Relaxed structures from a DFT study of interstitial C at the I2 stacking fault on (0001) in Zr (P63/mmc)

They can include metastable forms and reference structures, such as a clean host or a free molecule. Learned potentials proposed many of the starting structures, and made any amorphous part.

A guest at one site (CZr120), relaxed in r2SCAN:
121
Lattice="9.7341 -5.62 0 0 11.24 0 -1.6224 -0.9367 25.819" pbc="T T T"
Zr 6.489 -3.748 2.547
Zr -0.001 7.493 2.547
Zr 1.621 -0.941 2.553
Zr 4.867 -0.939 2.552
Zr 8.109 -0.937 2.56
Zr -0.004 1.873 2.553
Zr 3.241 1.871 2.556
Zr 6.491 1.872 2.553
Zr 1.621 4.683 2.552
Zr 4.868 4.685 2.553
Zr 8.112 4.683 2.56
Zr 3.243 7.49 2.56
Zr 4.875 -2.815 5.121
Zr 8.102 -2.818 5.122
Zr 0.009 0.005 5.128
Zr 3.243 -0.025 5.121
Zr 6.478 0.004 5.128
Zr 1.601 2.82 5.121
Zr 4.884 2.819 5.121
Zr 8.119 2.803 5.121
Zr 0 5.629 5.121
Zr 3.243 5.607 5.128
Zr 6.487 5.629 5.121
Zr 1.611 8.424 5.122
Zr 3.239 1.869 7.616
Zr 6.484 -3.749 7.724
Zr 8.128 -0.953 7.701
Zr 1.601 -0.946 7.714
Zr 4.877 -0.945 7.713
Zr -0.018 1.858 7.714
Zr 6.498 1.859 7.711
Zr 1.621 4.695 7.713
Zr 4.86 4.697 7.711
Zr 8.087 4.669 7.701
Zr -0.004 7.489 7.724
Zr 3.239 7.515 7.701
Zr 4.864 -2.795 10.304
Zr 8.12 -2.824 10.304
Zr -0.077 -0.045 10.29
Zr 3.24 0.005 10.293
Zr 6.558 -0.045 10.286
Zr 1.625 2.802 10.293
Zr 4.858 2.804 10.288
Zr 8.094 2.795 10.302
Zr 0.012 5.609 10.304
Zr 6.468 5.611 10.302
Zr 3.24 5.701 10.286
Zr 1.615 8.443 10.304
C 3.245 1.873 11.602
Zr 8.13 -4.67 12.902
Zr 3.25 -1.956 12.918
Zr 6.478 -1.863 12.9
Zr 1.632 0.942 12.916
Zr 4.865 0.944 12.911
Zr 8.104 0.95 12.9
Zr 3.25 3.74 12.911
Zr -0.068 3.791 12.918
Zr 6.567 3.791 12.914
Zr 1.626 6.541 12.9
Zr 4.875 6.542 12.9
Zr 0.022 9.375 12.902
Zr 6.494 -3.743 15.48
Zr 1.63 -0.951 15.493
Zr 4.869 -0.95 15.49
Zr 8.096 -0.921 15.503
Zr -0.008 1.887 15.493
Zr 6.508 1.887 15.489
Zr 1.613 4.691 15.49
Zr 4.889 4.691 15.489
Zr 8.137 4.697 15.503
Zr 0.006 7.495 15.48
Zr 3.251 7.471 15.503
Zr 3.251 1.877 15.588
Zr 8.105 -4.677 18.083
Zr 3.247 -1.862 18.076
Zr 6.49 -1.883 18.083
Zr 1.606 0.926 18.083
Zr 4.889 0.926 18.083
Zr 8.122 0.944 18.082
Zr 0.011 3.741 18.076
Zr 6.481 3.741 18.075
Zr 3.247 3.77 18.083
Zr 1.615 6.561 18.083
Zr 4.879 6.561 18.082
Zr 0.003 9.357 18.083
Zr 8.115 -0.937 20.644
Zr 3.249 1.875 20.648
Zr 8.112 4.683 20.644
Zr 3.247 7.496 20.644
Zr 6.49 -3.747 20.657
Zr 1.622 -0.939 20.651
Zr 4.869 -0.937 20.652
Zr -0.002 1.874 20.651
Zr 6.494 1.872 20.651
Zr 1.623 4.684 20.652
Zr 4.869 4.687 20.651
Zr 0.001 7.494 20.657
Zr 8.111 -4.688 23.227
Zr 3.244 -1.877 23.225
Zr 6.492 -1.872 23.224
Zr 1.625 0.938 23.223
Zr 4.864 0.937 23.227
Zr 8.112 0.932 23.226
Zr -0.003 3.747 23.225
Zr 3.244 3.742 23.227
Zr 6.491 3.747 23.222
Zr 1.626 6.557 23.224
Zr 4.863 6.558 23.226
Zr -0.004 9.368 23.227
Zr 6.49 -3.743 25.797
Zr 1.623 -0.933 25.796
Zr 4.87 -0.938 25.798
Zr 8.109 -0.939 25.799
Zr 0.004 1.872 25.796
Zr 3.242 1.871 25.8
Zr 6.49 1.877 25.796
Zr 1.623 4.686 25.798
Zr 4.871 4.681 25.796
Zr 8.11 4.682 25.801
Zr 0.004 7.491 25.797
Zr 3.242 7.492 25.799

A guest at one site (CZr120), relaxed in r2SCAN:
121
Lattice="9.7341 -5.62 0 0 11.24 0 -1.6224 -0.9367 25.819" pbc="T T T"
Zr 6.49 -3.745 2.544
Zr 4.865 -0.937 2.541
Zr 8.11 -0.94 2.542
Zr 6.486 1.875 2.544
Zr 1.621 4.682 2.541
Zr 4.866 4.68 2.544
Zr 8.112 4.684 2.539
Zr 0.001 7.493 2.544
Zr 3.241 7.494 2.542
Zr 1.621 -0.939 2.561
Zr -0.003 1.874 2.561
Zr 3.244 1.873 2.559
Zr 4.862 -2.817 5.109
Zr 8.092 -2.8 5.125
Zr -0.014 -0.008 5.124
Zr 3.254 -0.007 5.124
Zr 6.492 0.003 5.108
Zr 1.621 2.822 5.124
Zr 4.881 2.818 5.126
Zr 8.112 2.805 5.109
Zr -0.009 5.619 5.109
Zr 3.249 5.621 5.108
Zr 6.485 5.623 5.109
Zr 1.621 8.409 5.125
Zr 6.479 -3.763 7.706
Zr 4.908 -0.965 7.683
Zr 1.618 -0.924 7.718
Zr 8.115 -0.927 7.707
Zr 0.008 1.864 7.718
Zr 3.227 1.863 7.717
Zr 6.491 1.857 7.707
Zr 1.618 4.734 7.683
Zr 4.853 4.693 7.707
Zr 8.061 4.654 7.684
Zr -0.02 7.493 7.706
Zr 3.254 7.492 7.707
C 1.617 0.934 9.001
Zr 4.855 -2.807 10.308
Zr 8.037 -2.774 10.334
Zr 0 0 10.325
Zr 3.235 0 10.326
Zr 6.477 -0.002 10.309
Zr 1.617 2.802 10.326
Zr 4.931 2.847 10.333
Zr 8.112 2.813 10.31
Zr -0.004 5.609 10.308
Zr 3.237 5.61 10.309
Zr 6.492 5.619 10.31
Zr 1.616 8.348 10.334
Zr 8.119 -4.674 12.895
Zr 3.243 -1.872 12.894
Zr 6.483 -1.864 12.92
Zr 4.871 0.945 12.894
Zr 8.118 0.94 12.878
Zr 0 3.745 12.894
Zr 3.254 3.746 12.894
Zr 6.504 3.755 12.922
Zr 1.627 6.547 12.92
Zr 4.873 6.561 12.878
Zr 0.011 9.369 12.895
Zr 1.628 0.94 13.024
Zr 6.489 -3.76 15.486
Zr 1.629 -0.967 15.507
Zr 4.85 -0.921 15.487
Zr 8.129 -0.919 15.486
Zr -0.023 1.895 15.507
Zr 3.282 1.895 15.506
Zr 6.502 1.859 15.486
Zr 1.628 4.661 15.487
Zr 4.861 4.702 15.486
Zr 8.14 4.7 15.488
Zr -0.012 7.5 15.486
Zr 3.269 7.5 15.486
Zr 8.109 -4.684 18.082
Zr 3.251 -1.876 18.081
Zr 6.492 -1.871 18.059
Zr 1.625 0.939 18.076
Zr 4.874 0.937 18.081
Zr 8.115 0.938 18.079
Zr 6.492 3.748 18.059
Zr 0.001 3.754 18.081
Zr 3.248 3.753 18.081
Zr 1.625 6.558 18.059
Zr 4.87 6.559 18.079
Zr -0.002 9.365 18.082
Zr 6.491 -3.738 20.642
Zr 1.624 -0.929 20.645
Zr 4.875 -0.939 20.642
Zr 8.106 -0.938 20.643
Zr 0.007 1.872 20.645
Zr 3.241 1.871 20.646
Zr 6.492 1.883 20.642
Zr 1.624 4.692 20.642
Zr 4.876 4.682 20.642
Zr 8.107 4.681 20.642
Zr 0.008 7.491 20.642
Zr 3.24 7.49 20.643
Zr 8.112 -4.684 23.219
Zr 3.244 -1.872 23.217
Zr 6.49 -1.874 23.221
Zr 1.621 0.936 23.224
Zr 4.867 0.937 23.217
Zr 8.112 0.937 23.217
Zr 0 3.745 23.217
Zr 3.245 3.747 23.217
Zr 6.491 3.748 23.221
Zr 1.622 6.557 23.221
Zr 4.867 6.557 23.217
Zr -0.001 9.368 23.219
Zr 3.248 -3.745 25.789
Zr 6.493 -3.75 25.793
Zr -1.619 -0.934 25.796
Zr 1.621 -0.937 25.796
Zr 4.866 -0.935 25.789
Zr -0.001 1.873 25.796
Zr 3.244 1.873 25.794
Zr 6.49 1.872 25.789
Zr -1.62 4.686 25.789
Zr 1.624 4.682 25.789
Zr 4.866 4.685 25.789
Zr -0.001 7.498 25.793

A guest at one site (CZr120), relaxed in r2SCAN:
121
Lattice="9.7341 -5.62 0 0 11.24 0 -1.6224 -0.9367 25.819" pbc="T T T"
Zr 0.001 0.002 0.002
Zr 6.474 -3.737 2.532
Zr 4.867 -0.951 2.533
Zr 8.124 -0.928 2.533
Zr 3.258 1.883 2.531
Zr 6.475 1.881 2.534
Zr 1.609 4.693 2.533
Zr 4.865 4.669 2.534
Zr -0.001 7.478 2.532
Zr 3.257 7.502 2.533
Zr 1.604 -0.926 2.573
Zr -0.001 1.854 2.573
Zr 8.126 4.693 2.571
Zr 4.857 -2.807 5.125
Zr 8.089 -2.782 5.092
Zr 3.275 0.004 5.091
Zr 6.488 0 5.088
Zr 1.639 2.837 5.091
Zr 4.871 2.814 5.126
Zr 8.095 2.78 5.091
Zr -0.003 5.612 5.125
Zr 3.242 5.621 5.088
Zr 6.454 5.623 5.091
Zr 1.634 8.399 5.092
Zr -0.003 0 5.328
Zr 6.509 -3.762 7.716
Zr 1.818 -1.054 7.707
Zr 4.945 -0.94 7.728
Zr 8.069 -0.864 7.73
C -0.004 -0.001 7.699
Zr 6.441 1.803 7.729
Zr 3.214 1.857 7.715
Zr -0.005 2.104 7.707
Zr 7.908 4.567 7.707
Zr 4.78 4.679 7.729
Zr 1.657 4.756 7.728
Zr 3.284 7.423 7.73
Zr -0.004 7.52 7.716
Zr -0.003 0 10.092
Zr 4.872 -2.817 10.309
Zr 8.107 -2.775 10.344
Zr 3.272 -0.022 10.342
Zr 1.615 2.847 10.342
Zr 4.851 2.802 10.308
Zr 8.075 2.792 10.342
Zr -0.005 5.63 10.309
Zr 6.454 5.599 10.342
Zr 1.649 8.41 10.344
Zr 6.484 -0.001 10.367
Zr 3.24 5.618 10.367
Zr 8.139 -4.693 12.861
Zr 3.26 -1.873 12.925
Zr 6.492 -1.871 12.922
Zr 1.607 0.929 12.86
Zr 4.873 0.947 12.921
Zr 8.123 0.941 12.921
Zr 3.255 3.749 12.921
Zr 6.484 3.745 12.925
Zr 0.007 3.762 12.925
Zr 1.624 6.561 12.922
Zr 4.875 6.567 12.921
Zr 0.004 9.397 12.861
Zr 6.511 -3.75 15.48
Zr 1.624 -0.929 15.474
Zr 4.876 -0.933 15.5
Zr 8.118 -0.928 15.499
Zr 0.006 1.873 15.474
Zr 3.236 1.87 15.479
Zr 6.492 1.876 15.5
Zr 1.629 4.692 15.5
Zr 4.87 4.687 15.5
Zr 8.122 4.691 15.476
Zr 0.007 7.516 15.48
Zr 3.254 7.497 15.499
Zr 8.116 -4.683 18.067
Zr 3.243 -1.868 18.076
Zr 6.492 -1.873 18.074
Zr 1.624 0.94 18.065
Zr 4.868 0.943 18.074
Zr 8.118 0.939 18.074
Zr 0.002 3.745 18.076
Zr 3.249 3.746 18.074
Zr 6.498 3.753 18.078
Zr 1.622 6.562 18.074
Zr 4.871 6.563 18.074
Zr 0.001 9.373 18.067
Zr 6.494 -3.746 20.64
Zr 1.623 -0.934 20.639
Zr 4.869 -0.934 20.641
Zr 8.113 -0.934 20.642
Zr 0.001 1.875 20.639
Zr 3.244 1.874 20.64
Zr 6.491 1.877 20.642
Zr 1.624 4.686 20.641
Zr 4.87 4.685 20.642
Zr 8.114 4.686 20.645
Zr 0.001 7.5 20.64
Zr 3.247 7.496 20.642
Zr 8.112 -4.683 23.223
Zr 3.242 -1.866 23.215
Zr 6.485 -1.876 23.215
Zr 1.619 0.936 23.213
Zr 4.873 0.938 23.215
Zr 8.111 0.943 23.214
Zr 0.003 3.743 23.215
Zr 6.491 3.749 23.225
Zr 3.247 3.753 23.215
Zr 1.616 6.557 23.215
Zr 4.871 6.556 23.214
Zr -0.001 9.37 23.223
Zr 3.247 -3.746 25.773
Zr 6.496 -3.749 25.794
Zr 1.616 -0.938 25.794
Zr 4.868 -0.934 25.789
Zr 8.112 -0.932 25.773
Zr -0.006 1.871 25.794
Zr 3.244 1.875 25.773
Zr 6.49 1.882 25.794
Zr 1.623 4.685 25.789
Zr 4.873 4.682 25.794
Zr -0.001 7.503 25.794

A guest at one site (CZr120), relaxed in r2SCAN:
121
Lattice="9.7341 -5.62 0 0 11.24 0 -1.6224 -0.9367 25.819" pbc="T T T"
Zr 8.084 -2.794 0.01
Zr 4.893 2.825 0.01
Zr 1.622 8.398 0.01
Zr 6.487 -3.753 2.576
Zr 1.621 -0.953 2.572
Zr 4.881 -0.947 2.564
Zr 8.114 -0.936 2.576
Zr -0.015 1.88 2.572
Zr 3.255 1.879 2.572
Zr 6.488 1.868 2.576
Zr 1.621 4.7 2.564
Zr 4.862 4.685 2.576
Zr 8.094 4.673 2.563
Zr -0.006 7.494 2.576
Zr 3.247 7.494 2.576
Zr 4.866 -2.81 5.144
Zr 8.109 -2.811 5.149
Zr -0.004 -0.002 5.133
Zr 3.244 -0.003 5.132
Zr 6.485 -0.002 5.144
Zr 1.62 2.81 5.132
Zr 4.865 2.809 5.148
Zr 8.109 2.811 5.144
Zr 0 5.618 5.144
Zr 3.241 5.617 5.144
Zr 6.489 5.618 5.144
Zr 1.62 8.428 5.149
Zr 6.482 -3.751 7.727
Zr 1.617 -0.938 7.723
Zr 4.858 -0.938 7.722
Zr 8.105 -0.939 7.726
Zr -0.004 1.869 7.723
Zr 3.237 1.869 7.722
Zr 6.485 1.87 7.727
Zr 1.617 4.676 7.722
Zr 4.861 4.681 7.727
Zr 8.109 4.682 7.723
Zr -0.007 7.489 7.727
Zr 3.239 7.488 7.726
Zr 4.86 -2.813 10.307
Zr 8.106 -2.814 10.308
Zr -0.006 -0.004 10.307
Zr 3.238 -0.003 10.307
Zr 6.483 -0.004 10.308
Zr 1.616 2.805 10.307
Zr 4.86 2.806 10.307
Zr 8.106 2.806 10.308
Zr -0.006 5.615 10.307
Zr 3.238 5.616 10.308
Zr 6.483 5.617 10.308
Zr 1.616 8.427 10.308
Zr 8.118 -4.681 12.895
Zr 3.25 -1.869 12.894
Zr 6.496 -1.871 12.895
Zr 1.628 0.94 12.895
Zr 4.873 0.94 12.894
Zr 8.118 0.94 12.894
Zr 0.006 3.749 12.894
Zr 3.251 3.75 12.894
Zr 6.496 3.751 12.895
Zr 1.628 6.561 12.895
Zr 4.873 6.56 12.894
Zr 0.006 9.371 12.895
Zr 6.498 -3.746 15.48
Zr 1.626 -0.932 15.479
Zr 4.874 -0.933 15.475
Zr 8.117 -0.932 15.476
Zr 0.006 1.874 15.479
Zr 3.247 1.875 15.479
Zr 6.495 1.875 15.475
Zr 1.629 4.687 15.475
Zr 4.872 4.687 15.475
Zr 8.119 4.687 15.48
Zr 0.005 7.5 15.48
Zr 3.251 7.495 15.476
Zr 8.112 -4.681 18.07
Zr 3.247 -1.872 18.053
Zr 6.491 -1.874 18.058
Zr 1.626 0.938 18.069
Zr 4.867 0.939 18.058
Zr 8.115 0.939 18.058
Zr 0.002 3.748 18.053
Zr 3.247 3.746 18.058
Zr 6.491 3.747 18.054
Zr 1.622 6.558 18.058
Zr 4.871 6.558 18.058
Zr 0.002 9.366 18.07
Zr 6.475 -3.737 20.638
Zr 1.637 -0.944 20.63
Zr 4.869 -0.931 20.626
Zr 8.11 -0.938 20.626
Zr 0.001 1.889 20.63
Zr 3.262 1.883 20.639
Zr 6.494 1.872 20.626
Zr 1.628 4.682 20.626
Zr 4.868 4.688 20.626
Zr 8.101 4.677 20.63
Zr 0.001 7.476 20.638
Zr 3.243 7.492 20.626
Zr 8.127 -4.692 23.21
Zr 3.272 -1.889 23.192
Zr 6.489 -1.866 23.214
Zr 1.606 0.927 23.208
Zr 4.873 0.934 23.214
Zr 8.106 0.932 23.214
Zr 6.463 3.731 23.192
Zr 0 3.778 23.192
Zr 3.245 3.754 23.214
Zr 1.629 6.553 23.214
Zr 4.86 6.553 23.214
Zr 0 9.384 23.21
C 0 0 24.51
Zr -1.607 -0.928 25.813
Zr 1.607 -0.929 25.811
Zr 4.874 -0.934 25.807
Zr 8.105 -0.933 25.807
Zr -0.001 1.856 25.811
Zr 6.489 1.866 25.807
Zr 1.628 4.688 25.807
Zr 4.86 4.686 25.807
Zr 3.245 7.486 25.807
